Relaxed structures: Zn0.0625Cd0.4375Mg0.5Se/Cd0.375Mg0.625Te on Zn0.6875Cd0.3125Te(110)

Each layer is strained to the substrate's lattice, and an alloy is one quasirandom cell.

Bulk Zn0.0625Cd0.4375Mg0.5Se, strained in its (110) plane (7 Cd, 8 Mg, 16 Se and 1 Zn atoms), relaxed in r2SCAN+rVV10:
32
Lattice="8.8035 0 0 0 12.45 0 0 0 8.1951" pbc="T T T"
Se 6.658 4.705 0.973
Se 2.144 4.761 1.023
Cd 4.417 6.205 1.012
Mg 8.782 6.228 1.019
Se 6.729 10.941 1.021
Se 2.081 10.977 0.965
Cd 4.414 12.358 1.006
Zn 8.798 12.42 1.002
Se 0.002 1.444 3.017
Se 4.403 1.583 3.074
Cd 2.167 3.058 3.073
Cd 6.64 3.066 3.079
Se 8.739 7.779 3.079
Se 4.454 7.853 3.116
Cd 2.166 9.297 3.051
Mg 6.631 9.336 3.067
Se 2.193 4.783 5.125
Mg 4.411 6.219 5.145
Mg 8.795 6.215 5.141
Se 6.655 10.884 5.126
Cd 4.407 12.36 5.14
Mg 8.79 12.387 5.132
Se 6.614 4.736 5.177
Se 2.146 10.918 5.17
Se 4.414 7.904 7.134
Se 8.751 1.493 7.216
Se 4.446 1.636 7.17
Cd 2.163 3.048 7.172
Mg 6.629 3.068 7.17
Se 0.001 7.822 7.174
Mg 2.173 9.294 7.173
Mg 6.648 9.322 7.18

Bulk Cd0.375Mg0.625Te, strained in its (110) plane (6 Cd, 10 Mg and 16 Te atoms), relaxed in r2SCAN+rVV10:
32
Lattice="8.8035 0 0 0 12.45 0 0 0 9.5377" pbc="T T T"
Cd 8.797 0.032 1.184
Mg 4.401 0.083 1.192
Te 2.19 4.612 1.194
Te 6.613 4.552 1.193
Cd 4.421 6.283 1.192
Cd 8.783 6.313 1.196
Te 2.247 10.824 1.192
Te 6.548 10.815 1.193
Te 4.439 1.472 3.588
Te 8.768 1.479 3.601
Cd 2.2 3.151 3.592
Mg 6.603 3.164 3.591
Te 4.403 7.736 3.599
Te 8.8 7.805 3.576
Mg 2.226 9.404 3.577
Mg 6.576 9.404 3.577
Mg 8.799 -0.001 5.949
Mg 4.402 0.046 5.966
Te 6.583 4.595 5.962
Te 2.231 4.657 5.963
Mg 4.43 6.289 5.962
Cd 8.79 6.317 5.964
Te 2.213 10.832 5.962
Te 6.586 10.824 5.962
Te 4.439 1.476 8.339
Te 8.768 1.475 8.304
Cd 2.198 3.15 8.334
Mg 6.606 3.164 8.334
Te 4.404 7.737 8.323
Mg 2.226 9.403 8.346
Mg 6.577 9.404 8.346
Te 8.801 7.804 8.352

A superlattice of the two layers (26 Cd, 36 Mg, 32 Se, 32 Te and 2 Zn atoms), relaxed in r2SCAN:
128
Lattice="8.8035 0 0 0 12.45 0 0 0 35.4656" pbc="T T T"
Se 2.158 4.713 0.992
Se 6.654 4.68 0.96
Mg 8.8 6.132 1.048
Cd 4.411 6.17 0.994
Se 6.727 10.915 1.04
Se 2.081 10.957 0.979
Cd 4.415 12.331 0.979
Zn 8.797 12.362 1.062
Se 0.002 1.401 3.049
Cd 2.171 3.007 3.04
Cd 6.636 3.008 3.049
Cd 2.17 9.225 3.029
Mg 6.635 9.256 3.039
Se 4.404 1.531 3.062
Se 8.742 7.712 3.077
Se 4.459 7.795 3.112
Se 2.195 4.733 5.1
Mg 4.417 6.161 5.131
Mg 8.792 6.151 5.14
Se 6.664 10.808 5.105
Cd 4.421 12.3 5.134
Mg 8.797 12.314 5.139
Se 6.613 4.679 5.158
Se 2.153 10.854 5.154
Cd 2.162 2.994 7.147
Se 4.406 7.843 7.119
Se 8.746 1.434 7.206
Se 4.452 1.579 7.169
Mg 6.63 3.018 7.155
Se 0.001 7.763 7.169
Mg 2.172 9.245 7.168
Mg 6.637 9.252 7.163
Se 6.664 4.649 9.155
Se 2.148 4.7 9.205
Cd 4.42 6.156 9.201
Mg 8.793 6.168 9.205
Se 2.085 10.914 9.157
Se 6.722 10.868 9.198
Cd 4.416 12.312 9.216
Zn 8.791 12.348 9.182
Se 0.001 1.372 11.193
Mg 6.637 9.269 11.242
Se 4.404 1.516 11.307
Cd 2.163 2.995 11.258
Cd 6.644 3.001 11.256
Se 8.738 7.708 11.274
Se 4.456 7.801 11.31
Cd 2.16 9.242 11.252
Se 2.197 4.741 13.3
Mg 4.413 6.145 13.316
Mg 8.79 6.139 13.341
Se 6.664 10.817 13.308
Mg 8.798 12.319 13.312
Se 6.604 4.69 13.352
Se 2.151 10.858 13.383
Cd 4.418 12.295 13.391
Se 8.752 1.545 15.282
Mg 6.612 3.01 15.309
Se 4.405 7.802 15.31
Se 8.802 7.804 15.324
Mg 2.201 9.19 15.343
Mg 6.605 9.194 15.309
Se 4.452 1.575 15.432
Cd 2.188 3.026 15.353
Mg 4.405 0.121 17.537
Cd 8.789 0.078 17.528
Te 6.61 4.6 17.602
Te 2.199 4.669 17.633
Cd 4.431 6.362 17.559
Cd 8.779 6.371 17.576
Te 6.55 10.835 17.561
Te 2.242 10.859 17.58
Te 4.448 1.495 19.959
Te 8.764 1.524 19.969
Cd 2.213 3.183 20.022
Mg 6.595 3.212 19.996
Te 4.402 7.813 19.985
Te 8.798 7.867 19.962
Mg 2.216 9.484 19.987
Mg 6.582 9.485 19.979
Mg 4.406 0.095 22.348
Mg 8.8 0.083 22.345
Mg 4.426 6.357 22.346
Cd 8.785 6.358 22.342
Te 6.568 4.644 22.367
Te 2.237 4.71 22.376
Te 2.205 10.905 22.37
Te 6.6 10.893 22.365
Te 4.446 1.516 24.729
Te 8.763 1.537 24.715
Cd 2.207 3.195 24.747
Mg 6.598 3.22 24.745
Te 4.402 7.813 24.709
Te 8.797 7.856 24.732
Mg 2.211 9.465 24.744
Mg 6.586 9.468 24.744
Mg 4.399 0.108 27.11
Cd 8.79 0.09 27.14
Te 6.604 4.614 27.137
Te 2.2 4.674 27.138
Cd 4.422 6.362 27.125
Cd 8.784 6.364 27.116
Te 2.236 10.873 27.135
Te 6.551 10.857 27.14
Te 4.446 1.524 29.487
Cd 2.21 3.208 29.539
Mg 6.595 3.233 29.539
Te 4.401 7.804 29.549
Te 8.796 7.86 29.498
Mg 2.214 9.463 29.527
Mg 6.581 9.466 29.538
Te 8.762 1.552 29.559
Mg 4.407 0.083 31.847
Mg 8.796 0.091 31.917
Te 6.571 4.639 31.93
Te 2.229 4.709 31.918
Mg 4.425 6.365 31.92
Cd 8.779 6.371 31.879
Te 2.197 10.903 31.9
Te 6.605 10.884 31.92
Te 4.444 1.555 34.189
Te 4.404 7.897 34.239
Cd 2.158 3.175 34.284
Mg 6.633 3.225 34.329
Te 8.802 7.81 34.298
Mg 2.157 9.516 34.315
Mg 6.646 9.52 34.347
Te 8.752 1.445 34.356
